Relaxed structures from a DFT study of interstitial H in a stack of monoclinic HfO2(010) between W(110) electrodes

They can include metastable forms and reference structures, such as a clean host or a free molecule. Learned potentials proposed many of the starting structures, and made any amorphous part.

A periodic cell (HHf56O112W75), relaxed in r2SCAN:
244
Lattice="10.59 0 0 -1.6816 10.0883 0 0.0803 -0.7164 30.0287" pbc="T T T"
W 0.771 6.172 0.044
W 6.134 7.56 0.019
W 5.55 2.253 0.083
W 8.515 5.53 0.13
W 3.327 6.872 0.086
W 3.212 4.244 0.156
W 6.838 1.147 2.147
W 9.543 1.821 2.144
W 4.11 0.466 2.154
W 1.658 2.481 2.172
W 4.372 3.163 2.231
W 7.088 3.843 2.231
W 9.807 4.496 2.197
W 1.907 5.173 2.245
W 7.35 6.532 2.216
W -0.53 7.201 2.219
W 2.183 7.881 2.229
W 4.892 8.559 2.179
W 7.623 9.214 2.173
W -0.266 9.887 2.16
W 4.66 5.858 2.267
W 8.064 0.138 4.396
W 0.151 0.782 4.407
W 2.94 1.471 4.409
W 5.619 2.153 4.426
W 8.321 2.824 4.421
W 0.411 3.532 4.436
W 5.871 4.85 4.445
W 6.13 7.546 4.43
W 8.836 8.201 4.431
W 0.936 8.894 4.439
W 3.669 9.56 4.418
W 3.153 4.177 4.485
W 8.582 5.519 4.456
W 0.694 6.21 4.466
W 3.405 6.874 4.459
H 1.323 2.053 5.087
W 6.828 1.149 6.623
W 9.553 1.798 6.65
W 4.924 8.568 6.633
W 4.114 0.49 6.661
W 4.377 3.178 6.692
W 7.105 3.842 6.672
W -0.75 4.527 6.708
W 1.9 5.172 6.709
W 4.659 5.873 6.662
W 7.378 6.519 6.682
W -0.543 7.18 6.714
W 2.18 7.883 6.671
W 7.598 9.198 6.656
W -0.27 9.876 6.692
W 1.659 2.518 6.844
W 8.355 2.868 8.718
W 3.343 6.898 8.726
W 3.671 9.573 8.797
W 8.048 0.166 8.911
W 0.038 0.744 8.868
W 2.981 1.505 8.948
W 5.643 2.137 8.898
W 3.211 4.241 8.867
W 5.904 4.872 8.879
W 6.096 7.524 8.866
W 0.857 8.922 8.885
W 0.642 6.233 8.989
W 8.804 8.184 8.963
W 0.482 3.494 9.137
W 8.573 5.473 9.061
O 2.313 3.051 10.32
O 2.598 0.129 10.619
O 0.09 1.871 10.567
O 4.526 4.779 10.571
O 3.612 9.527 10.817
O 7.947 0.065 10.881
O 5.553 7.527 10.853
O 5.901 2.371 11.016
Hf 7.301 8.512 11.443
Hf 7.823 3.467 11.527
Hf 3.978 2.942 11.601
Hf 1.96 8.653 11.562
Hf 0.137 5.725 11.932
Hf 0.995 0.745 11.96
Hf 5.441 5.921 12.039
Hf 6.354 0.566 12.106
O 1.831 6.851 12.504
O 2.664 1.782 12.678
O 7.939 1.855 12.733
O 7.159 6.869 12.697
O 9.226 4.412 12.791
O 8.512 9.509 12.888
O 6.608 4.413 13.002
O 4.004 4.422 13.053
O 1.235 4.506 13.122
O 0.571 9.375 13.09
O 3.176 9.495 13.194
O 5.158 1.934 13.304
O -0.791 6.873 13.326
O 5.849 9.409 13.274
O 4.428 6.896 13.447
O 0.083 1.806 13.457
Hf 8.951 0.734 14.139
Hf 2.708 5.781 14.07
Hf 8.108 5.77 14.078
Hf 3.581 0.73 14.193
Hf -0.75 8.544 14.541
Hf 0.103 3.512 14.55
Hf 5.35 3.563 14.617
Hf 4.513 8.569 14.654
O 8.943 2.478 15.219
O 2.743 7.504 15.231
O 8.111 7.504 15.196
O 3.658 2.476 15.284
O 2.325 -0.143 15.616
O 10.301 -0.145 15.633
O 1.525 4.907 15.619
O 6.806 4.905 15.55
O 9.463 4.921 15.607
O 4.979 -0.122 15.74
O 7.66 -0.113 15.681
O 4.151 4.931 15.686
O 6.296 2.445 16.01
O 0.996 2.474 16.043
O 0.14 7.501 16.029
O 5.451 7.503 16.076
Hf 2.72 3.537 16.747
Hf 8.019 3.516 16.697
Hf 1.874 8.559 16.748
Hf 7.197 8.559 16.713
Hf 0.141 5.767 17.141
Hf 0.974 0.739 17.158
Hf 6.289 0.733 17.185
Hf 5.43 5.785 17.18
O 2.705 1.781 17.82
O 8.013 1.8 17.817
O 1.869 6.828 17.832
O 7.187 6.816 17.803
O 3.998 4.404 18.212
O 6.645 4.378 18.236
O 9.302 4.394 18.152
O 3.168 9.427 18.225
O 8.466 9.437 18.169
O 1.352 4.391 18.276
O 0.513 9.43 18.259
O 5.823 9.425 18.278
O 0.069 1.789 18.64
O 5.362 1.799 18.643
O -0.754 6.818 18.634
O 4.526 6.832 18.655
Hf 8.92 0.736 19.311
Hf 3.63 0.751 19.317
Hf 2.782 5.793 19.335
Hf 8.086 5.762 19.298
Hf -0.749 8.543 19.742
Hf 0.07 3.52 19.754
Hf 5.359 3.535 19.751
Hf 4.541 8.576 19.769
O 3.618 2.494 20.392
O 8.911 2.483 20.381
O 2.81 7.513 20.446
O 8.108 7.493 20.387
O 6.789 4.913 20.743
O 2.358 -0.143 20.767
O 7.639 -0.133 20.766
O 10.29 -0.144 20.841
O 1.498 4.93 20.788
O 4.993 -0.121 20.88
O 4.144 4.908 20.905
O 9.439 4.909 20.874
O 0.987 2.473 21.214
O 6.261 2.463 21.218
O 0.169 7.514 21.235
O 5.475 7.484 21.207
Hf 2.702 3.539 21.919
Hf 7.978 3.528 21.887
Hf 7.188 8.544 21.872
Hf 1.892 8.591 21.923
Hf 1.002 0.714 22.307
Hf 6.244 0.772 22.367
Hf 0.142 5.785 22.359
Hf 5.41 5.796 22.38
O 2.732 1.793 22.946
O 8.009 1.77 22.955
O 7.169 6.844 23.052
O 1.864 6.885 23.085
O 5.812 9.358 23.314
O 1.332 4.386 23.441
O 6.598 4.357 23.351
O 9.267 4.363 23.399
O 8.509 9.345 23.37
O 0.535 9.451 23.434
O 3.174 9.462 23.399
O 3.939 4.446 23.455
O 0.098 1.742 23.767
O -0.719 6.827 23.845
O 4.483 6.859 23.85
O 5.347 1.868 23.87
Hf 8.906 0.627 24.362
Hf 3.584 0.812 24.526
Hf 8.097 5.741 24.461
Hf 2.744 5.806 24.539
Hf -0.01 3.427 24.934
Hf 4.56 8.66 24.908
Hf 5.278 3.595 24.994
Hf -0.649 8.599 25.008
O 7.374 0.14 25.616
O 9.077 2.172 25.62
O 3.473 2.552 25.644
O 6.682 5.002 25.727
O 2.38 -0.11 25.924
O 4.947 -0.029 25.935
O 1.313 4.956 25.918
O 8.596 7.183 25.898
O 3.09 7.413 25.95
O 10.13 -0.394 26.084
O 9.26 4.631 26.13
O 3.957 4.948 26.223
O 5.843 7.607 26.291
O 0.537 7.581 26.409
O 0.85 2.412 26.507
O 6.135 2.675 26.596
Hf 2.444 3.61 27.087
Hf 1.979 8.902 27.157
Hf -0.204 5.957 27.316
Hf 6.419 0.757 27.376
Hf 9.933 1.248 27.377
Hf 7.503 4.089 27.36
Hf 7.502 8.092 27.359
Hf 4.518 6.584 27.485
O 8.244 -0.27 27.904
O 8.209 2.182 27.909
O 4.013 8.738 27.88
O 8.526 5.999 28.23
O 0.623 4.338 28.334
O 6.009 5.292 28.253
O 4.51 0.86 28.417
O 2.34 2.41 28.759
W 8.166 -0.592 29.934
W 3.004 0.707 29.867
W 8.373 2.205 29.937
W 0.526 2.711 29.944
W 3.732 8.711 29.881
W 0.321 -0.002 29.968
W 5.833 4.172 30.024
W 8.953 7.446 29.959
W 1.025 8.153 29.968

A periodic cell (HHf56O112W75), relaxed in r2SCAN:
244
Lattice="10.59 0 0 -1.6816 10.0883 0 0.0803 -0.7164 30.0287" pbc="T T T"
W 0.771 6.168 0.045
W 6.134 7.558 0.019
W 5.551 2.25 0.083
W 8.515 5.529 0.13
W 3.328 6.867 0.088
W 3.213 4.24 0.156
W 6.839 1.144 2.149
W 9.543 1.815 2.145
W 4.108 0.46 2.155
W 1.656 2.476 2.171
W 4.373 3.158 2.231
W 7.087 3.84 2.23
W 9.804 4.491 2.196
W 1.904 5.167 2.246
W 7.352 6.53 2.215
W -0.53 7.197 2.221
W 2.183 7.875 2.228
W 4.894 8.557 2.179
W 7.627 9.214 2.175
W -0.268 9.882 2.159
W 4.665 5.857 2.266
W 8.073 0.137 4.396
W 0.182 0.807 4.428
W 2.919 1.442 4.408
W 5.615 2.15 4.427
W 8.316 2.822 4.42
W 0.386 3.508 4.432
W 5.879 4.851 4.447
W 6.135 7.549 4.429
W 8.84 8.207 4.43
W 0.939 8.882 4.439
W 3.67 9.559 4.417
W 3.184 4.203 4.468
W 8.582 5.519 4.455
W 0.697 6.199 4.467
W 3.409 6.879 4.46
H 2.004 2.907 5.08
W 6.83 1.146 6.623
W 9.56 1.795 6.642
W 4.926 8.567 6.633
W 4.113 0.485 6.659
W 4.387 3.175 6.7
W 7.107 3.84 6.671
W -0.751 4.525 6.709
W 1.899 5.173 6.721
W 4.663 5.873 6.662
W 7.381 6.519 6.681
W -0.542 7.18 6.713
W 2.181 7.879 6.672
W 7.601 9.198 6.657
W -0.27 9.88 6.681
W 1.637 2.491 6.843
W 8.355 2.864 8.716
W 3.349 6.894 8.729
W 3.671 9.569 8.797
W 8.047 0.164 8.91
W 0.041 0.741 8.867
W 2.982 1.497 8.945
W 5.643 2.133 8.898
W 3.213 4.236 8.864
W 5.904 4.871 8.88
W 6.099 7.525 8.867
W 0.86 8.918 8.883
W 0.642 6.231 8.989
W 8.806 8.18 8.963
W 0.476 3.49 9.135
W 8.569 5.47 9.059
O 2.313 3.046 10.315
O 2.595 0.128 10.619
O 0.087 1.869 10.566
O 4.525 4.781 10.571
O 3.612 9.523 10.817
O 7.947 0.068 10.88
O 5.554 7.529 10.853
O 5.901 2.373 11.016
Hf 7.302 8.515 11.442
Hf 7.822 3.467 11.526
Hf 3.977 2.944 11.598
Hf 1.959 8.654 11.561
Hf 0.138 5.727 11.933
Hf 0.995 0.746 11.96
Hf 5.442 5.923 12.038
Hf 6.352 0.566 12.104
O 1.83 6.853 12.506
O 2.663 1.784 12.677
O 7.937 1.857 12.733
O 7.16 6.87 12.695
O 9.226 4.413 12.79
O 8.512 9.51 12.889
O 6.608 4.414 13.002
O 4.004 4.422 13.053
O 1.236 4.507 13.122
O 0.57 9.376 13.09
O 3.175 9.496 13.194
O 5.157 1.935 13.303
O -0.791 6.874 13.326
O 5.848 9.411 13.274
O 4.428 6.897 13.448
O 0.082 1.808 13.456
Hf 8.95 0.735 14.138
Hf 2.709 5.782 14.071
Hf 8.108 5.771 14.077
Hf 3.58 0.732 14.192
Hf -0.751 8.545 14.541
Hf 0.103 3.513 14.55
Hf 5.35 3.564 14.616
Hf 4.512 8.571 14.653
O 8.942 2.479 15.219
O 2.743 7.505 15.231
O 8.111 7.505 15.197
O 3.658 2.477 15.284
O 2.325 -0.142 15.616
O 10.3 -0.144 15.633
O 1.524 4.909 15.619
O 6.805 4.906 15.55
O 9.463 4.922 15.606
O 4.979 -0.12 15.74
O 7.659 -0.112 15.681
O 4.151 4.932 15.685
O 6.295 2.446 16.009
O 0.996 2.476 16.043
O 0.14 7.503 16.029
O 5.45 7.505 16.076
Hf 2.72 3.538 16.746
Hf 8.018 3.517 16.696
Hf 1.874 8.56 16.748
Hf 7.197 8.56 16.713
Hf 0.141 5.769 17.141
Hf 0.973 0.74 17.158
Hf 6.288 0.734 17.185
Hf 5.429 5.786 17.179
O 2.704 1.782 17.82
O 8.013 1.801 17.816
O 1.868 6.829 17.832
O 7.186 6.817 17.803
O 3.997 4.405 18.212
O 6.645 4.38 18.236
O 9.301 4.395 18.152
O 3.167 9.428 18.225
O 8.466 9.438 18.169
O 1.352 4.392 18.276
O 0.512 9.432 18.259
O 5.822 9.426 18.277
O 0.069 1.79 18.64
O 5.361 1.801 18.643
O -0.755 6.819 18.634
O 4.525 6.833 18.655
Hf 8.919 0.737 19.311
Hf 3.63 0.753 19.317
Hf 2.781 5.794 19.335
Hf 8.085 5.764 19.298
Hf -0.75 8.544 19.742
Hf 0.069 3.521 19.754
Hf 5.358 3.536 19.752
Hf 4.54 8.577 19.769
O 3.617 2.495 20.392
O 8.91 2.484 20.381
O 2.81 7.515 20.446
O 8.108 7.494 20.387
O 6.788 4.914 20.743
O 2.357 -0.142 20.767
O 7.639 -0.132 20.766
O 10.29 -0.143 20.841
O 1.498 4.931 20.789
O 4.992 -0.12 20.88
O 4.143 4.91 20.905
O 9.438 4.91 20.874
O 0.986 2.474 21.215
O 6.26 2.465 21.218
O 0.169 7.515 21.235
O 5.475 7.485 21.207
Hf 2.701 3.54 21.919
Hf 7.978 3.529 21.887
Hf 7.188 8.545 21.873
Hf 1.891 8.592 21.924
Hf 1.001 0.715 22.307
Hf 6.243 0.773 22.368
Hf 0.142 5.786 22.359
Hf 5.409 5.797 22.38
O 2.731 1.794 22.946
O 8.008 1.772 22.955
O 7.168 6.845 23.053
O 1.863 6.886 23.085
O 5.811 9.359 23.314
O 1.331 4.387 23.442
O 6.597 4.359 23.351
O 9.267 4.364 23.399
O 8.508 9.346 23.37
O 0.534 9.452 23.435
O 3.174 9.463 23.4
O 3.939 4.447 23.455
O 0.097 1.743 23.767
O -0.72 6.828 23.845
O 4.482 6.86 23.849
O 5.346 1.87 23.87
Hf 8.905 0.628 24.362
Hf 3.583 0.813 24.527
Hf 8.097 5.742 24.462
Hf 2.743 5.807 24.54
Hf -0.01 3.428 24.935
Hf 4.559 8.661 24.908
Hf 5.277 3.596 24.995
Hf -0.649 8.6 25.009
O 7.373 0.141 25.615
O 9.077 2.172 25.621
O 3.473 2.553 25.645
O 6.682 5.002 25.728
O 2.379 -0.109 25.924
O 4.947 -0.028 25.936
O 1.312 4.958 25.919
O 8.597 7.183 25.899
O 3.089 7.414 25.949
O 10.13 -0.393 26.084
O 9.259 4.632 26.13
O 3.956 4.949 26.223
O 5.843 7.607 26.289
O 0.536 7.583 26.411
O 0.85 2.413 26.506
O 6.134 2.675 26.595
Hf 2.443 3.611 27.089
Hf 1.978 8.904 27.159
Hf -0.205 5.958 27.317
Hf 6.419 0.757 27.376
Hf 9.933 1.249 27.378
Hf 7.503 4.089 27.361
Hf 7.501 8.092 27.359
Hf 4.517 6.585 27.485
O 8.243 -0.269 27.903
O 8.209 2.183 27.909
O 4.012 8.737 27.879
O 8.524 5.994 28.23
O 0.621 4.337 28.334
O 6.007 5.292 28.254
O 4.512 0.859 28.418
O 2.341 2.409 28.758
W 8.166 -0.593 29.934
W 3.004 0.702 29.865
W 8.373 2.2 29.938
W 0.527 2.705 29.944
W 3.731 8.704 29.881
W 0.322 -0.004 29.969
W 5.833 4.169 30.024
W 8.953 7.444 29.957
W 1.023 8.149 29.967

A periodic cell (HHf56O112W75), relaxed in r2SCAN:
244
Lattice="10.59 0 0 -1.6816 10.0883 0 0.0803 -0.7164 30.0287" pbc="T T T"
W 5.754 4.888 -0.001
W 0.772 6.171 0.046
W 6.136 7.56 0.022
W 5.553 2.253 0.086
W 8.52 5.529 0.135
W 3.329 6.872 0.091
W 3.214 4.243 0.155
W 9.539 1.82 2.143
W 1.667 2.488 2.116
W 4.108 0.468 2.16
W 6.838 1.145 2.152
W 4.376 3.163 2.239
W 7.091 3.842 2.236
W 9.813 4.492 2.202
W 7.353 6.53 2.22
W -0.528 7.198 2.225
W 2.186 7.882 2.233
W 4.893 8.559 2.183
W 7.625 9.213 2.174
W -0.264 9.877 2.157
W 1.908 5.173 2.253
W 4.665 5.858 2.267
H 1.324 2.08 3.868
W 8.07 0.139 4.399
W 0.151 0.778 4.448
W 5.624 2.153 4.431
W 8.324 2.825 4.425
W 6.134 7.547 4.431
W 8.838 8.202 4.434
W 0.94 8.895 4.441
W 3.673 9.56 4.423
W 2.953 1.469 4.457
W 0.409 3.541 4.483
W 3.157 4.179 4.487
W 5.874 4.851 4.45
W 8.585 5.52 4.461
W 0.696 6.211 4.471
W 3.409 6.874 4.464
W 6.836 1.149 6.629
W 4.93 8.568 6.637
W 4.126 0.484 6.667
W 9.566 1.801 6.653
W 4.382 3.178 6.7
W 7.108 3.843 6.677
W -0.75 4.534 6.72
W 1.906 5.169 6.716
W 4.661 5.873 6.664
W 7.382 6.52 6.687
W -0.539 7.186 6.719
W 2.183 7.88 6.677
W 7.602 9.199 6.661
W -0.265 9.887 6.686
W 1.658 2.503 6.773
W 8.358 2.868 8.722
W 3.349 6.897 8.731
W 3.676 9.572 8.802
W 8.05 0.166 8.916
W 0.049 0.75 8.865
W 2.966 1.506 8.93
W 5.645 2.135 8.899
W 3.209 4.236 8.858
W 5.91 4.871 8.884
W 6.1 7.526 8.867
W 0.862 8.925 8.886
W 0.644 6.233 8.992
W 8.808 8.189 8.967
W 0.484 3.497 9.12
W 8.569 5.476 9.068
O 2.308 3.047 10.31
O 2.602 0.136 10.618
O 0.08 1.877 10.564
O 4.522 4.78 10.567
O 3.613 9.521 10.82
O 7.949 0.066 10.884
O 5.553 7.525 10.852
O 5.896 2.372 11.016
Hf 7.3 8.511 11.445
Hf 7.821 3.466 11.529
Hf 3.972 2.942 11.594
Hf 1.957 8.654 11.562
Hf 0.135 5.725 11.932
Hf 0.992 0.749 11.955
Hf 5.439 5.919 12.038
Hf 6.351 0.566 12.106
O 1.827 6.853 12.506
O 2.659 1.786 12.676
O 7.934 1.856 12.736
O 7.156 6.868 12.699
O 9.225 4.411 12.791
O 8.511 9.511 12.887
O 4.002 4.421 13.049
O 6.606 4.412 13.002
O 1.235 4.506 13.12
O 0.568 9.378 13.088
O 3.173 9.496 13.195
O 5.154 1.934 13.302
O -0.794 6.874 13.324
O 5.847 9.409 13.274
O 4.425 6.896 13.446
O 0.08 1.807 13.454
Hf 8.95 0.734 14.138
Hf 2.707 5.78 14.069
Hf 8.107 5.77 14.078
Hf 3.577 0.731 14.19
Hf 0.102 3.511 14.549
Hf -0.752 8.545 14.539
Hf 5.348 3.562 14.616
Hf 4.511 8.569 14.653
O 8.943 2.477 15.22
O 2.742 7.503 15.231
O 8.111 7.504 15.197
O 3.656 2.476 15.283
O 2.324 -0.143 15.614
O 10.3 -0.145 15.632
O 1.524 4.907 15.618
O 6.805 4.904 15.55
O 9.463 4.92 15.606
O 4.977 -0.122 15.74
O 7.659 -0.114 15.681
O 4.15 4.931 15.684
O 6.295 2.444 16.008
O 0.996 2.474 16.041
O 0.14 7.501 16.027
O 5.45 7.502 16.074
Hf 2.719 3.537 16.745
Hf 8.018 3.515 16.696
Hf 1.873 8.559 16.747
Hf 7.196 8.558 16.712
Hf 0.14 5.767 17.14
Hf 0.973 0.739 17.157
Hf 6.288 0.732 17.184
Hf 5.429 5.784 17.178
O 2.704 1.781 17.819
O 8.012 1.8 17.816
O 1.868 6.828 17.831
O 7.186 6.815 17.803
O 3.997 4.404 18.211
O 6.645 4.378 18.235
O 9.301 4.394 18.151
O 3.167 9.426 18.225
O 8.465 9.436 18.168
O 1.351 4.391 18.275
O 0.512 9.43 18.259
O 5.822 9.424 18.277
O 0.068 1.788 18.639
O 5.361 1.799 18.643
O -0.755 6.817 18.633
O 4.525 6.832 18.654
Hf 8.919 0.736 19.31
Hf 3.63 0.751 19.316
Hf 2.781 5.793 19.334
Hf 8.085 5.762 19.297
Hf -0.75 8.543 19.741
Hf 0.07 3.519 19.753
Hf 5.358 3.534 19.751
Hf 4.54 8.575 19.768
O 3.618 2.493 20.391
O 8.911 2.482 20.381
O 2.81 7.513 20.446
O 8.108 7.493 20.386
O 6.788 4.913 20.743
O 2.358 -0.144 20.766
O 7.639 -0.133 20.766
O 10.29 -0.145 20.84
O 1.498 4.929 20.787
O 4.993 -0.122 20.879
O 4.144 4.908 20.904
O 9.439 4.908 20.874
O 0.987 2.473 21.213
O 6.261 2.463 21.218
O 0.17 7.513 21.234
O 5.475 7.483 21.207
Hf 2.702 3.539 21.918
Hf 7.978 3.527 21.886
Hf 7.188 8.544 21.871
Hf 1.892 8.591 21.922
Hf 1.002 0.714 22.306
Hf 6.244 0.771 22.366
Hf 0.142 5.784 22.358
Hf 5.41 5.796 22.379
O 2.732 1.792 22.945
O 8.009 1.77 22.954
O 7.169 6.843 23.052
O 1.864 6.884 23.084
O 5.812 9.358 23.314
O 1.332 4.385 23.44
O 6.598 4.357 23.351
O 9.267 4.363 23.398
O 8.509 9.345 23.368
O 0.535 9.45 23.433
O 3.175 9.461 23.399
O 3.94 4.445 23.454
O 0.099 1.742 23.767
O -0.719 6.826 23.843
O 4.483 6.858 23.85
O 5.348 1.867 23.87
Hf 8.906 0.626 24.36
Hf 3.585 0.811 24.525
Hf 8.097 5.741 24.461
Hf 2.745 5.805 24.538
Hf -0.01 3.427 24.933
Hf 4.561 8.659 24.908
Hf 5.28 3.594 24.995
Hf -0.649 8.598 25.007
O 7.376 0.139 25.617
O 9.077 2.172 25.618
O 3.475 2.551 25.642
O 6.684 5.001 25.728
O 2.382 -0.112 25.922
O 4.949 -0.03 25.936
O 1.313 4.956 25.915
O 8.595 7.183 25.895
O 3.091 7.412 25.951
O 10.131 -0.395 26.082
O 9.261 4.631 26.133
O 3.959 4.948 26.223
O 5.843 7.605 26.292
O 0.536 7.579 26.41
O 0.85 2.413 26.505
O 6.137 2.675 26.595
Hf 2.446 3.611 27.084
Hf 1.981 8.899 27.154
Hf -0.204 5.956 27.318
Hf 6.422 0.756 27.377
Hf 9.933 1.246 27.372
Hf 7.503 4.088 27.363
Hf 7.503 8.089 27.36
Hf 4.519 6.583 27.488
O 8.248 -0.272 27.906
O 8.21 2.181 27.908
O 4.015 8.738 27.881
O 8.525 6.007 28.23
O 0.63 4.34 28.331
O 6.009 5.29 28.256
O 4.518 0.864 28.417
O 2.346 2.411 28.752
W 8.168 -0.595 29.937
W 3.01 0.704 29.858
W 8.369 2.204 29.937
W 0.526 2.711 29.932
W 3.734 8.71 29.882
W 0.322 -0.003 29.963
W 8.956 7.446 29.961
W 1.028 8.149 29.969

A periodic cell (HHf56O112W75), relaxed in r2SCAN:
244
Lattice="10.59 0 0 -1.6816 10.0883 0 0.0803 -0.7164 30.0287" pbc="T T T"
W 0.77 6.171 0.046
W 6.134 7.56 0.02
W 5.55 2.253 0.082
W 8.517 5.531 0.132
W 3.327 6.871 0.086
W 3.212 4.242 0.157
W 6.837 1.148 2.145
W 9.541 1.821 2.138
W 4.11 0.466 2.153
W 1.657 2.48 2.181
W 4.373 3.164 2.231
W 7.089 3.843 2.232
W 9.811 4.493 2.204
W 1.908 5.169 2.246
W 7.352 6.532 2.218
W -0.531 7.198 2.222
W 2.183 7.88 2.228
W 4.891 8.558 2.179
W 7.622 9.215 2.171
W -0.265 9.886 2.158
W 4.661 5.857 2.267
W 8.063 0.139 4.394
W 0.142 0.805 4.389
W 2.937 1.492 4.395
W 5.618 2.153 4.426
W 8.322 2.828 4.419
W 0.433 3.504 4.447
W 5.87 4.851 4.445
W 6.133 7.547 4.428
W 8.839 8.208 4.433
W 0.941 8.885 4.432
W 3.671 9.56 4.418
W 3.145 4.172 4.487
W 8.585 5.519 4.457
W 0.694 6.202 4.466
W 3.406 6.874 4.459
H 1.521 1.209 5.546
W 6.83 1.152 6.622
W 9.553 1.8 6.648
W 4.926 8.57 6.633
W 4.122 0.489 6.665
W 4.378 3.178 6.691
W 7.108 3.843 6.672
W -0.752 4.527 6.703
W 1.902 5.18 6.712
W 4.662 5.874 6.66
W 7.379 6.522 6.682
W -0.541 7.174 6.718
W 2.182 7.881 6.672
W 7.597 9.201 6.652
W -0.269 9.85 6.72
W 1.654 2.549 6.818
W 8.357 2.868 8.717
W 3.347 6.901 8.727
W 3.676 9.575 8.796
W 8.05 0.167 8.914
W 0.038 0.749 8.861
W 2.982 1.502 8.939
W 5.645 2.14 8.899
W 3.212 4.243 8.862
W 5.906 4.873 8.879
W 6.1 7.525 8.865
W 0.862 8.918 8.897
W 0.643 6.229 8.989
W 8.806 8.184 8.966
W 0.49 3.494 9.133
W 8.573 5.471 9.065
O 2.314 3.05 10.312
O 2.605 0.131 10.622
O 0.096 1.876 10.566
O 4.525 4.78 10.569
O 3.614 9.529 10.818
O 7.949 0.063 10.882
O 5.555 7.525 10.851
O 5.901 2.373 11.016
Hf 7.302 8.51 11.444
Hf 7.823 3.468 11.526
Hf 3.977 2.941 11.596
Hf 1.964 8.655 11.569
Hf 0.133 5.726 11.931
Hf 0.996 0.746 11.957
Hf 5.44 5.921 12.039
Hf 6.355 0.567 12.106
O 1.829 6.851 12.504
O 2.663 1.784 12.677
O 7.939 1.856 12.732
O 7.156 6.869 12.7
O 9.226 4.411 12.793
O 8.513 9.509 12.887
O 6.607 4.413 13.002
O 4.003 4.421 13.051
O 1.234 4.507 13.12
O 0.572 9.376 13.091
O 3.176 9.496 13.195
O 5.157 1.934 13.303
O -0.793 6.874 13.325
O 5.848 9.41 13.275
O 4.425 6.897 13.445
O 0.084 1.806 13.456
Hf 8.951 0.734 14.138
Hf 2.707 5.78 14.069
Hf 8.108 5.77 14.079
Hf 3.579 0.732 14.192
Hf 0.103 3.512 14.549
Hf -0.751 8.545 14.541
Hf 5.349 3.563 14.617
Hf 4.513 8.569 14.655
O 8.943 2.478 15.219
O 2.743 7.503 15.23
O 8.112 7.504 15.198
O 3.657 2.476 15.283
O 2.325 -0.143 15.616
O 10.301 -0.145 15.633
O 1.524 4.907 15.618
O 6.805 4.904 15.551
O 9.463 4.92 15.607
O 4.979 -0.122 15.74
O 7.66 -0.114 15.682
O 4.15 4.931 15.685
O 6.295 2.444 16.009
O 0.996 2.474 16.042
O 0.14 7.501 16.028
O 5.451 7.502 16.075
Hf 2.72 3.537 16.746
Hf 8.019 3.515 16.697
Hf 1.874 8.559 16.748
Hf 7.197 8.558 16.713
Hf 0.141 5.767 17.14
Hf 0.974 0.739 17.158
Hf 6.288 0.732 17.185
Hf 5.429 5.784 17.18
O 2.705 1.781 17.819
O 8.013 1.799 17.816
O 1.868 6.827 17.831
O 7.186 6.815 17.803
O 3.997 4.404 18.212
O 6.645 4.377 18.235
O 9.301 4.394 18.152
O 3.167 9.426 18.225
O 8.466 9.436 18.169
O 1.352 4.391 18.276
O 0.513 9.43 18.259
O 5.822 9.424 18.278
O 0.069 1.788 18.64
O 5.362 1.799 18.643
O -0.755 6.817 18.634
O 4.525 6.832 18.655
Hf 8.919 0.735 19.311
Hf 3.63 0.751 19.317
Hf 2.781 5.792 19.335
Hf 8.085 5.762 19.298
Hf -0.75 8.543 19.742
Hf 0.07 3.519 19.754
Hf 5.358 3.534 19.751
Hf 4.54 8.575 19.769
O 3.618 2.493 20.392
O 8.91 2.482 20.381
O 2.81 7.513 20.446
O 8.108 7.493 20.387
O 6.788 4.912 20.743
O 2.357 -0.144 20.767
O 7.639 -0.133 20.766
O 10.29 -0.145 20.841
O 1.498 4.929 20.788
O 4.993 -0.122 20.879
O 4.143 4.908 20.905
O 9.438 4.908 20.874
O 0.986 2.473 21.215
O 6.261 2.462 21.218
O 0.169 7.513 21.235
O 5.474 7.483 21.207
Hf 2.702 3.538 21.919
Hf 7.978 3.527 21.887
Hf 7.188 8.543 21.872
Hf 1.891 8.59 21.923
Hf 1.001 0.713 22.307
Hf 6.244 0.771 22.367
Hf 0.142 5.784 22.359
Hf 5.409 5.795 22.379
O 2.731 1.792 22.946
O 8.009 1.77 22.955
O 7.169 6.843 23.052
O 1.864 6.883 23.085
O 5.811 9.357 23.314
O 1.332 4.385 23.441
O 6.597 4.356 23.351
O 9.267 4.362 23.399
O 8.508 9.344 23.369
O 0.534 9.45 23.434
O 3.174 9.461 23.399
O 3.939 4.444 23.455
O 0.098 1.741 23.767
O -0.718 6.825 23.845
O 5.347 1.867 23.87
O 4.483 6.857 23.85
Hf 8.905 0.626 24.362
Hf 3.583 0.81 24.526
Hf 8.097 5.74 24.46
Hf 2.743 5.804 24.539
Hf -0.01 3.426 24.935
Hf 4.559 8.659 24.908
Hf 5.278 3.593 24.994
Hf -0.65 8.598 25.008
O 7.373 0.139 25.616
O 9.077 2.171 25.62
O 3.474 2.55 25.644
O 6.682 5 25.727
O 2.379 -0.112 25.923
O 4.947 -0.03 25.935
O 1.313 4.954 25.919
O 8.592 7.184 25.893
O 3.089 7.411 25.95
O 10.13 -0.394 26.084
O 9.26 4.631 26.132
O 3.957 4.946 26.223
O 5.842 7.606 26.292
O 0.534 7.579 26.413
O 0.85 2.411 26.506
O 6.135 2.674 26.596
Hf 2.444 3.608 27.088
Hf 1.978 8.901 27.157
Hf -0.203 5.953 27.32
Hf 6.419 0.756 27.376
Hf 9.934 1.248 27.376
Hf 7.502 4.088 27.361
Hf 7.502 8.091 27.359
Hf 4.517 6.582 27.485
O 8.244 -0.271 27.903
O 8.21 2.182 27.909
O 4.012 8.737 27.879
O 8.525 6.004 28.229
O 0.624 4.334 28.334
O 6.009 5.292 28.254
O 4.51 0.857 28.419
O 2.34 2.408 28.76
W 8.164 -0.594 29.933
W 3.003 0.707 29.869
W 8.375 2.207 29.936
W 0.524 2.714 29.946
W 3.732 8.71 29.881
W 0.322 -0.001 29.968
W 5.834 4.172 30.025
W 8.953 7.446 29.959
W 1.025 8.151 29.97
